Relaxed structures from a DFT study of NbCl5 adsorbed on Si(100)-(2×1), with one H on each dimer atom

They can include metastable forms and reference structures, such as a clean host or a free molecule. Learned potentials proposed many of the starting structures, and made any amorphous part.

A slab (Cl5H24NbSi56), relaxed in r2SCAN+rVV10 with the first 32 atoms held:
86
Lattice="10.8715 0 0 0 10.8715 0 0 0 31" pbc="T T F"
H 0.806 0.806 5.006
H 6.239 0.804 5
H 1.912 1.912 5.006
H 7.35 1.914 5
H 3.524 3.524 5.006
H 8.957 3.522 5
H 4.63 4.63 5.006
H 10.068 4.632 5
H 0.804 6.239 5
H 6.242 6.242 5.006
H 7.348 7.348 5.006
H 1.914 7.35 5
H 3.522 8.957 5
H 8.959 8.959 5.006
H 4.632 10.068 5
H 10.066 10.066 5.006
Si 0 0 5.928
Si 5.436 0 5.928
Si 2.718 2.718 5.928
Si 8.154 2.718 5.928
Si 0 5.436 5.928
Si 5.436 5.436 5.928
Si 2.718 8.154 5.928
Si 8.154 8.154 5.928
Si 4.077 1.359 7.287
Si 9.513 1.359 7.287
Si 1.359 4.077 7.287
Si 6.795 4.077 7.287
Si 4.077 6.795 7.287
Si 9.513 6.795 7.287
Si 1.359 9.513 7.287
Si 6.795 9.513 7.287
Si 8.132 0.022 8.646
Si 5.459 2.695 8.645
Si 10.848 2.742 8.643
Si 8.177 5.413 8.64
Si 2.695 5.459 8.646
Si 0.024 8.13 8.644
Si 5.412 8.177 8.643
Si 2.741 10.849 8.64
Si 1.356 1.354 9.914
Si 4.077 4.077 9.922
Si 6.8 6.798 9.914
Si 9.515 9.511 9.921
Si 6.794 1.36 10.086
Si 9.511 4.08 10.081
Si 1.358 6.795 10.087
Si 4.073 9.514 10.081
Si 2.718 2.708 11.231
Si 5.445 5.436 11.231
Si 8.158 8.149 11.236
Si 0.004 10.867 11.237
Si 8.159 2.72 11.482
Si 10.86 5.445 11.486
Si 2.709 8.165 11.486
Si 5.434 10.867 11.481
Si 9.591 1.284 12.718
Si 3.996 1.422 12.726
Si 1.402 3.981 12.712
Si 6.731 4.158 12.727
Si 4.172 6.751 12.713
Si 9.434 6.875 12.744
Si 6.869 9.433 12.718
Si 1.278 9.591 12.745
Si 3.264 4.888 13.8
Si 4.955 3.197 13.937
Si 8.649 10.376 13.935
Si 2.211 0.506 13.965
Si 0.5 2.199 13.962
Si 7.647 5.943 13.965
Si 5.954 7.654 13.963
Si 10.35 8.675 13.959
H 2.846 5.299 15.196
H 0.096 2.578 15.344
H 5.577 8.059 15.345
H 8.265 10.759 15.325
H 2.596 0.136 15.357
H 5.286 2.866 15.351
H 8.018 5.557 15.357
H 10.695 8.329 15.364
Cl 0.321 5.539 16.279
Cl 2.612 7.829 16.269
Cl 2.52 3.347 17.187
Cl 4.806 5.629 17.174
Nb 2.478 5.675 17.156
Cl 2.022 6.138 19.319

A slab (Cl5H24NbSi56), relaxed in r2SCAN+rVV10 with the first 32 atoms held:
86
Lattice="10.8715 0 0 0 10.8715 0 0 0 31" pbc="T T F"
H 0.806 0.806 5.006
H 6.239 0.804 5
H 1.912 1.912 5.006
H 7.35 1.914 5
H 3.524 3.524 5.006
H 8.957 3.522 5
H 4.63 4.63 5.006
H 10.068 4.632 5
H 0.804 6.239 5
H 6.242 6.242 5.006
H 7.348 7.348 5.006
H 1.914 7.35 5
H 3.522 8.957 5
H 8.959 8.959 5.006
H 4.632 10.068 5
H 10.066 10.066 5.006
Si 0 0 5.928
Si 5.436 0 5.928
Si 2.718 2.718 5.928
Si 8.154 2.718 5.928
Si 0 5.436 5.928
Si 5.436 5.436 5.928
Si 2.718 8.154 5.928
Si 8.154 8.154 5.928
Si 4.077 1.359 7.287
Si 9.513 1.359 7.287
Si 1.359 4.077 7.287
Si 6.795 4.077 7.287
Si 4.077 6.795 7.287
Si 9.513 6.795 7.287
Si 1.359 9.513 7.287
Si 6.795 9.513 7.287
Si 8.131 0.023 8.64
Si 5.46 2.695 8.643
Si 10.848 2.742 8.644
Si 8.177 5.413 8.646
Si 2.695 5.459 8.64
Si 0.023 8.13 8.644
Si 5.413 8.177 8.645
Si 2.74 10.85 8.646
Si 1.357 1.362 9.921
Si 4.072 4.074 9.914
Si 6.795 6.795 9.922
Si 9.515 9.518 9.915
Si 6.798 1.358 10.081
Si 9.513 4.077 10.087
Si 1.36 6.792 10.081
Si 4.077 9.513 10.086
Si 10.867 0.005 11.236
Si 2.713 2.723 11.237
Si 5.426 5.436 11.231
Si 8.154 8.164 11.232
Si 5.438 0.006 11.482
Si 8.163 2.708 11.486
Si 0.011 5.427 11.486
Si 2.713 8.152 11.482
Si 9.593 1.281 12.744
Si 4.002 1.439 12.719
Si 1.438 3.997 12.745
Si 6.7 4.121 12.713
Si 4.14 6.714 12.727
Si 9.469 6.89 12.713
Si 6.876 9.45 12.727
Si 1.28 9.588 12.718
Si 7.607 5.983 13.802
Si 2.222 0.497 13.936
Si 5.916 7.674 13.938
Si 0.521 2.198 13.959
Si 4.918 3.219 13.963
Si 3.224 4.93 13.965
Si 10.372 8.673 13.963
Si 8.661 10.366 13.965
H 8.021 5.568 15.199
H 2.606 0.113 15.326
H 5.296 2.815 15.345
H 10.777 8.295 15.345
H 0.174 2.544 15.364
H 2.853 5.315 15.357
H 5.584 8.006 15.351
H 8.276 10.738 15.357
Cl 8.258 3.046 16.294
Cl 10.548 5.337 16.286
Cl 6.063 5.249 17.184
Nb 8.39 5.207 17.164
Cl 8.346 7.535 17.177
Cl 8.844 4.761 19.331
